Relaxed structures: Fm-3m Au(111) on P6322 BaAl2O4(0001)

3 cells of Au(111) on 1 of BaAl2O4(0001), with [1-21] along [11-20]; the film is strained by +2.9% and +2.9% in the plane and −3.8% along its normal. The learned potential PET-MAD placed the film on the substrate, for up to three pairs of terminations. DFT then relaxed up to 6 Å on each side of the interface, with the rest of the substrate held and the rest of the film rigid, and the same atoms of each slab alone.

The strained slab of Fm-3m Au(111) alone (Au15), relaxed in r2SCAN+rVV10:
15
Lattice="5.1834 0 0 -2.5917 4.489 0 0 0 22.4" pbc="T T F"
Au 3.737 0.08 6.652
Au 1.145 1.577 6.652
Au -1.447 3.073 6.652
Au 2.003 0.072 8.937
Au -0.589 1.568 8.937
Au 2.003 3.065 8.937
Au 0.277 0.079 11.198
Au 2.868 1.575 11.198
Au 0.277 3.071 11.198
Au 3.73 0.081 13.473
Au 1.138 1.578 13.473
Au -1.453 3.074 13.473
Au 2.003 0.082 15.795
Au -0.588 1.579 15.795
Au 2.003 3.075 15.795

The interface (Al10Au15Ba5O20), relaxed in r2SCAN+rVV10:
50
Lattice="5.1834 0 0 -2.5917 4.489 0 0 0 46.08" pbc="T T F"
Al 2.585 1.495 7.056
O 3.333 0.004 7.274
O 0.919 1.592 7.266
O 3.5 2.888 7.286
Al -0.005 2.991 7.707
Ba 2.587 4.488 9.44
O 0.004 2.99 9.456
Al 0 2.993 11.195
O 1.823 0 11.672
O -0.911 1.579 11.672
O 1.68 2.91 11.672
Al 2.592 1.496 12.15
Ba 0 0 13.889
O 2.592 1.496 13.889
Al 2.592 1.496 15.628
O 3.361 0 16.106
O 0.911 1.579 16.106
O -1.68 2.91 16.106
Al 0 2.993 16.583
Ba 0 0 18.322
O 0 2.993 18.322
Al 0 2.993 20.061
O 1.823 0 20.539
O -0.911 1.579 20.539
O 1.68 2.91 20.539
Al 2.592 1.496 21.016
Ba 0.012 0.011 22.753
O 2.574 1.485 22.756
Al 2.617 1.515 24.497
O -1.631 2.936 24.912
O 3.388 0.019 24.983
O 0.951 1.624 25.019
Al 0.015 3.025 25.536
Ba 0.044 0.011 27.003
O -0.08 3.045 27.274
Au -0.11 3.09 29.628
Au 2.475 1.593 29.819
Au 5.036 0.119 30.08
Au 3.217 0.073 32.145
Au 0.758 1.691 32.146
Au 3.381 3.026 32.137
Au 1.588 0.11 34.414
Au 4.18 1.606 34.414
Au 1.588 3.103 34.414
Au 5.041 0.113 36.689
Au 2.45 1.609 36.689
Au -0.142 3.105 36.689
Au 3.315 0.114 39.011
Au 0.723 1.61 39.011
Au 3.315 3.106 39.011
